Relaxed structures: Fm-3m NbN(100) on R-3m CaGa2As2(11-20)

6 cells of NbN(100) on 1 of CaGa2As2(11-20), with [03-1] along [1-100]; the film is strained by +1.9% and −3.6% in the plane and +0.6% along its normal. The learned potential PET-MAD placed the film on the substrate, for up to three pairs of terminations. DFT then relaxed up to 6 Å on each side of the interface, with the rest of the substrate held and the rest of the film rigid, and the same atoms of each slab alone.

The interface (24 As, 12 Ca, 24 Ga, 36 N and 36 Nb atoms), relaxed in r2SCAN+rVV10:
132
Lattice="6.8868 0 0 2.2956 8.2967 0 0 0 50.4" pbc="T T F"
As 5.643 1.868 7.304
As 3.53 6.44 7.295
Ca 3.441 0.003 7.519
Ga 7.659 2.981 7.776
Ga 1.523 5.299 7.762
Ca 6.884 0 9.301
Ga 4.654 2.933 9.332
Ga 4.529 5.369 9.325
As 2.307 1.905 9.404
As 6.882 6.387 9.39
As 5.722 1.905 11.399
Ga 1.107 2.927 11.411
Ga 8.071 5.376 11.406
As 3.461 6.39 11.396
Ca 5.738 8.291 11.408
Ca 0 0 13.374
As 2.296 1.917 13.374
Ga 4.591 2.937 13.374
Ga 4.591 5.36 13.374
As 6.887 6.379 13.374
Ca 3.443 0 15.362
As 5.739 1.917 15.362
Ga 1.148 2.937 15.362
Ga 8.035 5.36 15.362
As 3.443 6.379 15.362
Ca 0 0 17.35
As 2.296 1.917 17.35
Ga 4.591 2.937 17.35
Ga 4.591 5.36 17.35
As 6.887 6.379 17.35
Ca 3.443 0 19.338
As 5.739 1.917 19.338
Ga 1.148 2.937 19.338
Ga 8.035 5.36 19.338
As 3.443 6.379 19.338
Ca 0 0 21.326
As 2.296 1.917 21.326
Ga 4.591 2.937 21.326
Ga 4.591 5.36 21.326
As 6.887 6.379 21.326
Ca 3.443 0 23.315
As 5.739 1.917 23.315
Ga 1.148 2.937 23.315
Ga 8.035 5.36 23.315
As 3.443 6.379 23.315
Ga 4.631 5.324 25.246
Ca 6.882 0.022 25.302
As 2.275 1.915 25.32
Ga 4.572 2.897 25.312
As 6.876 6.426 25.273
As 3.451 6.277 27.211
Ga 1.114 2.996 27.298
Ga 7.974 5.4 27.26
As 5.725 1.955 27.373
Ca 5.758 8.288 27.401
Ga 4.353 3.169 29.077
As 2.221 1.954 29.224
Ca 2.33 8.071 29.202
As 6.913 6.308 29.316
Ga 4.499 5.801 29.445
N 4.484 1.927 31.661
N 2.869 4.685 31.658
N 8.474 7.553 31.66
N 7.075 3.42 31.779
Nb 2.303 2.645 31.872
Nb 4.911 4.018 31.921
Nb 7.773 5.462 31.869
N 1.868 0.522 31.969
Nb 3.549 6.673 31.96
Nb 6.385 8.156 31.96
Nb 6.606 1.361 32.067
N 5.652 6.096 32.061
Nb 4.492 1.983 33.928
Nb 3.008 4.747 33.928
Nb 8.216 7.474 33.922
Nb 1.677 0.679 34.038
Nb 7.267 3.303 33.97
N 5.141 4.014 34.128
N 7.746 5.389 34.101
N 6.125 8.23 34.115
N 6.507 1.25 34.201
N 2.471 2.666 34.157
Nb 5.567 6.123 34.182
N 3.48 6.871 34.168
N 4.56 1.91 36.192
N 7.255 3.299 36.248
N 3.048 4.677 36.216
N 8.353 7.449 36.218
N 1.859 0.551 36.286
Nb 6.648 1.218 36.432
Nb 2.511 2.601 36.436
Nb 5.164 3.947 36.444
Nb 7.867 5.356 36.438
N 5.706 6.049 36.352
Nb 3.592 6.751 36.353
Nb 6.268 8.139 36.419
N 3.661 0.031 38.509
Nb 1.556 0.722 38.509
N 6.339 1.413 38.509
Nb 4.234 2.105 38.509
N 2.13 2.796 38.509
Nb 6.913 3.488 38.509
N 4.808 4.179 38.509
Nb 2.704 4.87 38.509
N 7.487 5.562 38.509
Nb 5.382 6.253 38.509
N 3.278 6.945 38.509
Nb 8.06 7.636 38.509
N 1.557 0.719 40.678
N 4.235 2.102 40.678
N 6.913 3.485 40.678
N 2.704 4.868 40.678
N 5.383 6.25 40.678
N 8.061 7.633 40.678
Nb 3.662 0.029 40.88
Nb 6.34 1.412 40.88
Nb 2.132 2.795 40.88
Nb 4.81 4.177 40.88
Nb 7.488 5.56 40.88
Nb 3.28 6.943 40.88
Nb 1.569 0.721 42.805
Nb 4.247 2.103 42.805
Nb 6.926 3.486 42.805
Nb 2.717 4.869 42.805
Nb 5.395 6.252 42.805
Nb 8.073 7.634 42.805
N 3.674 0.029 43.084
N 6.352 1.411 43.084
N 2.143 2.794 43.084
N 4.822 4.177 43.084
N 7.5 5.56 43.084
N 3.291 6.942 43.084

The strained slab of Fm-3m NbN(100) alone (36 N and 36 Nb atoms), relaxed in r2SCAN+rVV10:
72
Lattice="6.8868 0 0 2.2956 8.2967 0 0 0 25.6" pbc="T T F"
N 1.21 0.947 7.108
N 3.883 2.33 7.103
N 6.559 3.713 7.106
N 2.351 5.097 7.096
N 5.037 6.476 7.091
N 7.72 7.858 7.103
Nb 3.31 0.253 7.464
Nb 5.98 1.64 7.463
Nb 1.777 3.025 7.463
Nb 4.445 4.408 7.462
Nb 7.128 5.788 7.459
Nb 2.935 7.167 7.461
Nb 1.257 0.888 9.416
Nb 3.953 2.273 9.417
Nb 6.633 3.655 9.418
Nb 2.403 5.036 9.414
Nb 5.077 6.43 9.415
Nb 7.758 7.811 9.415
N 3.351 0.208 9.575
N 6.043 1.585 9.574
N 1.841 2.958 9.572
N 4.51 4.352 9.567
N 7.175 5.738 9.566
N 2.961 7.115 9.571
N 1.145 0.969 11.649
N 3.825 2.348 11.649
N 6.502 3.733 11.648
N 2.293 5.118 11.646
N 4.97 6.498 11.647
N 7.647 7.882 11.647
Nb 3.232 0.289 11.828
Nb 5.917 1.671 11.829
Nb 1.706 3.055 11.825
Nb 4.383 4.436 11.825
Nb 7.063 5.82 11.827
Nb 2.848 7.205 11.827
N 3.602 0.078 13.905
Nb 1.498 0.77 13.905
N 6.281 1.461 13.905
Nb 4.176 2.152 13.905
N 2.072 2.844 13.905
Nb 6.854 3.535 13.905
N 4.75 4.227 13.905
Nb 2.646 4.918 13.905
N 7.428 5.609 13.905
Nb 5.324 6.301 13.905
N 3.22 6.992 13.905
Nb 8.002 7.684 13.905
N 1.498 0.767 16.074
N 4.177 2.15 16.074
N 6.855 3.533 16.074
N 2.646 4.915 16.074
N 5.324 6.298 16.074
N 8.003 7.681 16.074
Nb 3.604 0.077 16.276
Nb 6.282 1.46 16.276
Nb 2.074 2.842 16.276
Nb 4.752 4.225 16.276
Nb 7.43 5.608 16.276
Nb 3.221 6.991 16.276
Nb 1.511 0.768 18.201
Nb 4.189 2.151 18.201
Nb 6.867 3.534 18.201
Nb 2.659 4.917 18.201
Nb 5.337 6.299 18.201
Nb 8.015 7.682 18.201
N 3.615 0.076 18.48
N 6.294 1.459 18.48
N 2.085 2.842 18.48
N 4.763 4.225 18.48
N 7.442 5.607 18.48
N 3.233 6.99 18.48
